Relaxed structures: P63/mmc AgAlO2(10-10) on R-3m Sr2NI(10-14)

3 cells of AgAlO2(10-10) on 3 of Sr2NI(10-14), with [1-210] along [20-2-1]; the film is strained by +4.5% and −1.8% in the plane and −0.7% along its normal. The learned potential PET-MAD placed the film on the substrate, for up to three pairs of terminations. DFT then relaxed up to 6 Å on each side of the interface, with the rest of the substrate held and the rest of the film rigid, and the same atoms of each slab alone.

The interface (48 Ag, 48 Al, 21 I, 21 N, 96 O and 42 Sr atoms), relaxed in r2SCAN+rVV10:
276
Lattice="0 8.9908 0 -12.0082 0 0 0 0 53.76" pbc="T T F"
I -8.008 2.681 6.971
I -4.006 2.681 6.971
I -0.003 2.681 6.971
Sr -10.005 5.628 7.144
Sr -6.002 5.628 7.144
Sr -2 5.628 7.144
N -8.008 7.154 7.609
N -4.005 7.154 7.609
N -0.003 7.154 7.609
Sr -10.01 8.935 7.671
Sr -6.007 8.935 7.671
Sr -2.004 8.935 7.671
Sr -8.009 7.328 10.076
Sr -4.007 7.328 10.076
Sr -0.004 7.328 10.076
N -10.009 0.099 10.309
N -6.007 0.099 10.309
N -2.004 0.099 10.309
I -10.007 4.502 10.263
I -6.004 4.502 10.263
I -2.002 4.502 10.263
Sr -12.007 1.787 10.559
Sr -8.004 1.787 10.559
Sr -4.001 1.787 10.559
Sr -10.007 0.141 12.944
Sr -6.004 0.141 12.944
Sr -2.001 0.141 12.944
N -8.005 1.863 13.26
N -4.003 1.863 13.26
N 0 1.863 13.26
I -8.005 6.358 13.26
I -4.003 6.358 13.26
I 0 6.358 13.26
Sr -10.007 3.584 13.575
Sr -6.004 3.584 13.575
Sr -2.001 3.584 13.575
Sr -8.005 1.923 15.918
Sr -4.003 1.923 15.918
Sr 0 1.923 15.918
N -10.007 3.645 16.233
N -6.004 3.645 16.233
N -2.001 3.645 16.233
I -10.007 8.14 16.233
I -6.004 8.14 16.233
I -2.001 8.14 16.233
Sr -8.005 5.366 16.549
Sr -4.003 5.366 16.549
Sr 0 5.366 16.549
Sr -10.007 3.705 18.891
Sr -6.004 3.705 18.891
Sr -2.001 3.705 18.891
I -8.005 0.931 19.206
I -4.003 0.931 19.206
I 0 0.931 19.206
N -8.005 5.427 19.206
N -4.003 5.427 19.206
N 0 5.427 19.206
Sr -10.007 7.148 19.522
Sr -6.004 7.148 19.522
Sr -2.001 7.148 19.522
Sr -8.02 5.499 21.877
Sr -3.989 5.499 21.877
Sr -0.001 5.522 21.86
N -6.005 7.167 22.144
I -9.993 2.747 22.241
I -2.017 2.747 22.241
N -9.998 7.198 22.152
N -2.013 7.198 22.152
I -6.005 2.785 22.266
Sr -8.029 8.929 22.395
Sr -3.983 8.929 22.394
Sr -0.002 8.901 22.491
Sr -6.006 7.327 24.741
N -7.933 0.082 24.861
N -4.08 0.082 24.861
N -0.003 0.069 24.967
I -0.003 4.634 25.044
Sr -9.923 7.352 25.01
Sr -2.09 7.351 25.009
Sr -6.007 1.602 25.36
Sr -9.874 1.689 25.446
Sr -2.14 1.689 25.446
I -7.886 4.602 25.588
I -4.128 4.602 25.587
Ag -0.004 0.124 27.17
Ag -0.005 6.307 27.593
O -9.757 0.357 27.677
O -2.259 0.36 27.679
O -9.886 3.216 27.718
O -2.13 3.22 27.72
Ag -0.004 3.208 27.676
O -9.868 6.378 27.656
O -2.149 6.38 27.657
Al -9.158 4.812 28.468
Al -2.861 4.816 28.468
Al -9.144 1.793 28.638
Al -2.874 1.797 28.638
Al -9.146 7.842 28.553
Al -2.873 7.845 28.552
Ag -6.01 6.314 29.234
Ag -6.009 0.317 29.282
O -8.077 3.301 29.298
Ag -6.01 3.309 29.258
O -3.942 3.305 29.297
O -8.081 6.318 29.271
O -3.939 6.321 29.27
O -8.064 0.322 29.372
O -3.955 0.325 29.371
Ag -0.006 1.77 30.117
Ag -0.006 4.814 30.12
Ag -0.006 7.832 30.062
O -9.938 4.815 30.15
O -2.082 4.818 30.151
O -9.944 7.819 30.199
O -2.077 7.822 30.2
O -9.949 1.806 30.253
O -2.071 1.809 30.254
Al -8.982 0.31 31.026
Al -3.038 0.314 31.026
Al -8.99 3.326 30.994
Al -3.03 3.329 30.994
Al -8.993 6.308 30.972
Al -3.027 6.312 30.972
O -8.073 1.824 31.823
Ag -6.011 1.819 31.8
O -3.949 1.827 31.823
O -8.081 4.816 31.796
Ag -6.011 4.816 31.777
O -3.94 4.82 31.795
O -8.077 7.799 31.813
Ag -6.011 7.8 31.79
O -3.944 7.803 31.813
O -9.934 0.312 32.641
O -2.087 0.316 32.642
Ag -0.007 0.306 32.605
O -9.936 3.323 32.627
O -2.086 3.327 32.627
Ag -0.007 3.313 32.604
O -9.936 6.307 32.617
O -2.086 6.311 32.617
Ag -0.007 6.316 32.595
Al -9.013 1.816 33.454
Al -3.009 1.82 33.454
Al -9.013 4.813 33.454
Al -3.009 4.817 33.454
Al -9.013 7.81 33.454
Al -3.009 7.814 33.454
O -8.085 0.32 34.281
Ag -6.01 0.308 34.287
O -3.935 0.321 34.28
O -8.085 3.317 34.281
Ag -6.01 3.305 34.287
O -3.935 3.318 34.28
O -8.085 6.314 34.281
Ag -6.01 6.301 34.287
O -3.935 6.315 34.28
O -9.941 1.815 35.096
O -2.083 1.823 35.097
Ag -0.007 1.808 35.09
O -9.941 4.812 35.096
O -2.083 4.82 35.097
Ag -0.007 4.805 35.09
O -9.941 7.809 35.096
O -2.083 7.817 35.097
Ag -0.007 7.802 35.09
Al -9.013 0.318 35.922
Al -3.009 0.321 35.922
Al -9.013 3.315 35.922
Al -3.009 3.318 35.922
Al -9.013 6.312 35.922
Al -3.009 6.315 35.922
O -8.085 1.819 36.748
O -3.935 1.819 36.748
O -8.085 4.816 36.748
O -3.935 4.816 36.748
O -8.085 7.813 36.748
O -3.935 7.813 36.748
Ag -6.01 1.806 36.755
Ag -6.01 4.803 36.755
Ag -6.01 7.8 36.755
O -9.941 0.317 37.564
O -2.083 0.325 37.565
Ag -0.007 0.31 37.558
O -9.941 3.314 37.564
O -2.083 3.321 37.565
Ag -0.007 3.307 37.558
O -9.941 6.311 37.564
O -2.083 6.318 37.565
Ag -0.007 6.304 37.558
Al -9.013 1.816 38.39
Al -3.009 1.82 38.39
Al -9.013 4.813 38.39
Al -3.009 4.817 38.39
Al -9.013 7.81 38.39
Al -3.009 7.814 38.39
O -8.085 0.32 39.216
Ag -6.01 0.308 39.223
O -3.935 0.321 39.216
O -8.085 3.317 39.216
Ag -6.01 3.305 39.223
O -3.935 3.318 39.216
O -8.085 6.314 39.216
Ag -6.01 6.301 39.223
O -3.935 6.315 39.216
O -9.941 1.815 40.032
O -2.083 1.823 40.032
Ag -0.007 1.808 40.026
O -9.941 4.812 40.032
O -2.083 4.82 40.032
Ag -0.007 4.805 40.026
O -9.941 7.809 40.032
O -2.083 7.817 40.032
Ag -0.007 7.802 40.026
Al -9.013 0.318 40.858
Al -3.009 0.321 40.858
Al -9.013 3.315 40.858
Al -3.009 3.318 40.858
Al -9.013 6.312 40.858
Al -3.009 6.315 40.858
O -8.095 1.816 41.676
Ag -6.01 1.809 41.699
O -3.927 1.819 41.677
O -8.095 4.813 41.676
Ag -6.01 4.806 41.699
O -3.927 4.816 41.677
O -8.095 7.81 41.676
Ag -6.01 7.803 41.699
O -3.927 7.813 41.677
O -9.953 0.317 42.499
O -2.068 0.32 42.499
Ag -0.006 0.312 42.517
O -9.953 3.314 42.499
O -2.068 3.317 42.499
Ag -0.006 3.309 42.517
O -9.953 6.311 42.499
O -2.068 6.314 42.499
Ag -0.006 6.306 42.517
Al -9.038 1.816 43.32
Al -2.984 1.819 43.319
Al -9.038 4.812 43.32
Al -2.984 4.816 43.319
Al -9.038 7.81 43.32
Al -2.984 7.813 43.319
O -8.079 0.317 44.081
O -3.942 0.32 44.08
O -8.079 3.314 44.081
O -3.942 3.317 44.08
O -8.079 6.311 44.081
O -3.942 6.314 44.08
Ag -6.01 0.31 44.175
Ag -6.01 3.307 44.175
Ag -6.01 6.304 44.175
O -9.927 1.816 45.03
O -2.095 1.817 45.029
Ag -0.006 1.811 45.016
O -9.927 4.813 45.03
O -2.095 4.814 45.029
Ag -0.006 4.808 45.016
O -9.927 7.81 45.03
O -2.095 7.811 45.029
Ag -0.006 7.805 45.016
Al -8.797 0.318 45.763
Al -3.223 0.324 45.763
Al -8.797 3.315 45.763
Al -3.223 3.321 45.763
Al -8.797 6.312 45.763
Al -3.223 6.318 45.763
O -8.104 1.816 46.592
O -3.917 1.821 46.591
O -8.104 4.813 46.592
O -3.917 4.818 46.591
O -8.104 7.81 46.592
O -3.917 7.815 46.591
Ag -6.01 1.816 46.763
Ag -6.01 4.813 46.763
Ag -6.01 7.81 46.763

The strained slab of P63/mmc AgAlO2(10-10) alone (48 Ag, 48 Al and 96 O atoms), relaxed in r2SCAN+rVV10:
192
Lattice="0 8.9908 0 -12.0082 0 0 0 0 33.6" pbc="T T F"
Ag -0.01 0.323 7.207
Ag -0.01 3.32 7.207
Ag -0.01 6.317 7.207
O -9.925 0.322 7.367
O -2.104 0.324 7.367
O -9.925 3.319 7.367
O -2.103 3.321 7.367
O -9.925 6.316 7.367
O -2.103 6.318 7.367
Al -9.231 1.82 8.197
Al -2.797 1.823 8.197
Al -9.231 4.817 8.196
Al -2.797 4.82 8.197
Al -9.231 7.814 8.197
Al -2.797 7.816 8.197
O -8.096 0.321 8.923
Ag -6.014 0.321 8.934
O -3.932 0.324 8.922
O -8.096 3.318 8.923
Ag -6.014 3.318 8.934
O -3.932 3.321 8.923
O -8.096 6.315 8.923
Ag -6.014 6.315 8.934
O -3.933 6.317 8.922
Ag -0.01 1.819 9.781
Ag -0.01 4.817 9.781
Ag -0.01 7.813 9.781
O -9.952 1.82 9.867
O -2.077 1.823 9.867
O -9.952 4.817 9.867
O -2.077 4.82 9.867
O -9.952 7.814 9.867
O -2.076 7.816 9.867
Al -8.989 0.321 10.636
Al -3.04 0.324 10.636
Al -8.989 3.318 10.636
Al -3.04 3.321 10.636
Al -8.989 6.315 10.637
Al -3.04 6.319 10.636
O -8.076 1.82 11.449
Ag -6.015 1.818 11.443
O -3.953 1.823 11.449
O -8.076 4.817 11.449
Ag -6.014 4.815 11.443
O -3.953 4.82 11.449
O -8.076 7.814 11.449
Ag -6.015 7.812 11.443
O -3.953 7.817 11.449
O -9.935 0.321 12.273
O -2.094 0.325 12.273
Ag -0.011 0.32 12.258
O -9.935 3.318 12.273
O -2.094 3.322 12.273
Ag -0.011 3.317 12.258
O -9.935 6.315 12.274
O -2.095 6.319 12.273
Ag -0.011 6.314 12.258
Al -9.017 1.82 13.098
Al -3.013 1.824 13.098
Al -9.017 4.817 13.098
Al -3.013 4.821 13.098
Al -9.017 7.814 13.098
Al -3.013 7.818 13.098
O -8.089 0.324 13.925
Ag -6.014 0.312 13.931
O -3.939 0.325 13.924
O -8.089 3.321 13.925
Ag -6.014 3.309 13.931
O -3.939 3.322 13.924
O -8.089 6.318 13.925
Ag -6.014 6.306 13.931
O -3.939 6.319 13.924
O -9.944 1.82 14.74
O -2.087 1.827 14.741
Ag -0.011 1.813 14.734
O -9.944 4.817 14.74
O -2.087 4.824 14.741
Ag -0.011 4.809 14.734
O -9.944 7.813 14.74
O -2.087 7.821 14.741
Ag -0.011 7.806 14.734
Al -9.017 0.322 15.566
Al -3.013 0.326 15.566
Al -9.017 3.319 15.566
Al -3.013 3.322 15.566
Al -9.017 6.316 15.566
Al -3.013 6.319 15.566
O -8.089 1.823 16.392
Ag -6.014 1.81 16.399
O -3.939 1.823 16.392
O -8.089 4.82 16.392
Ag -6.014 4.807 16.399
O -3.939 4.82 16.392
O -8.089 7.817 16.392
Ag -6.014 7.804 16.399
O -3.939 7.817 16.392
O -9.944 0.321 17.208
O -2.087 0.329 17.209
Ag -0.011 0.314 17.202
O -9.944 3.318 17.208
O -2.087 3.326 17.209
Ag -0.011 3.311 17.202
O -9.944 6.315 17.208
O -2.087 6.323 17.209
Ag -0.011 6.308 17.202
Al -9.017 1.82 18.034
Al -3.013 1.824 18.034
Al -9.017 4.817 18.034
Al -3.013 4.821 18.034
Al -9.017 7.814 18.034
Al -3.013 7.818 18.034
O -8.089 0.324 18.86
Ag -6.014 0.312 18.867
O -3.939 0.325 18.86
O -8.089 3.321 18.86
Ag -6.014 3.309 18.867
O -3.939 3.322 18.86
O -8.089 6.318 18.86
Ag -6.014 6.306 18.867
O -3.939 6.319 18.86
O -9.944 1.82 19.676
O -2.087 1.827 19.676
Ag -0.011 1.813 19.67
O -9.944 4.817 19.676
O -2.087 4.824 19.676
Ag -0.011 4.809 19.67
O -9.944 7.813 19.676
O -2.087 7.821 19.676
Ag -0.011 7.806 19.67
Al -9.017 0.322 20.502
Al -3.013 0.326 20.502
Al -9.017 3.319 20.502
Al -3.013 3.322 20.502
Al -9.017 6.316 20.502
Al -3.013 6.319 20.502
O -8.099 1.82 21.32
Ag -6.014 1.813 21.343
O -3.931 1.823 21.321
O -8.099 4.817 21.32
Ag -6.014 4.81 21.343
O -3.931 4.82 21.321
O -8.099 7.814 21.32
Ag -6.014 7.807 21.343
O -3.931 7.817 21.321
O -9.957 0.322 22.143
O -2.072 0.324 22.143
O -9.957 3.318 22.143
O -2.072 3.321 22.143
O -9.957 6.315 22.143
O -2.072 6.318 22.143
Ag -0.01 0.316 22.161
Ag -0.01 3.313 22.161
Ag -0.01 6.31 22.161
Al -9.042 1.82 22.964
Al -2.988 1.823 22.963
Al -9.042 4.817 22.964
Al -2.988 4.82 22.963
Al -9.042 7.814 22.964
Al -2.988 7.817 22.963
O -8.083 0.321 23.725
O -3.946 0.325 23.724
O -8.083 3.318 23.725
O -3.946 3.322 23.724
O -8.083 6.315 23.725
O -3.946 6.319 23.724
Ag -6.014 0.314 23.82
Ag -6.014 3.311 23.82
Ag -6.014 6.308 23.82
O -9.931 1.82 24.674
O -2.099 1.821 24.673
Ag -0.01 1.815 24.66
O -9.931 4.817 24.674
O -2.099 4.818 24.673
Ag -0.01 4.812 24.66
O -9.931 7.814 24.674
O -2.099 7.815 24.673
Ag -0.01 7.809 24.66
Al -8.801 0.323 25.407
Al -3.227 0.328 25.407
Al -8.801 3.32 25.407
Al -3.227 3.325 25.407
Al -8.801 6.316 25.407
Al -3.227 6.322 25.407
O -8.108 1.82 26.235
O -3.921 1.825 26.235
O -8.108 4.817 26.235
O -3.921 4.822 26.235
O -8.108 7.814 26.235
O -3.921 7.819 26.235
Ag -6.014 1.821 26.407
Ag -6.014 4.818 26.407
Ag -6.014 7.814 26.407
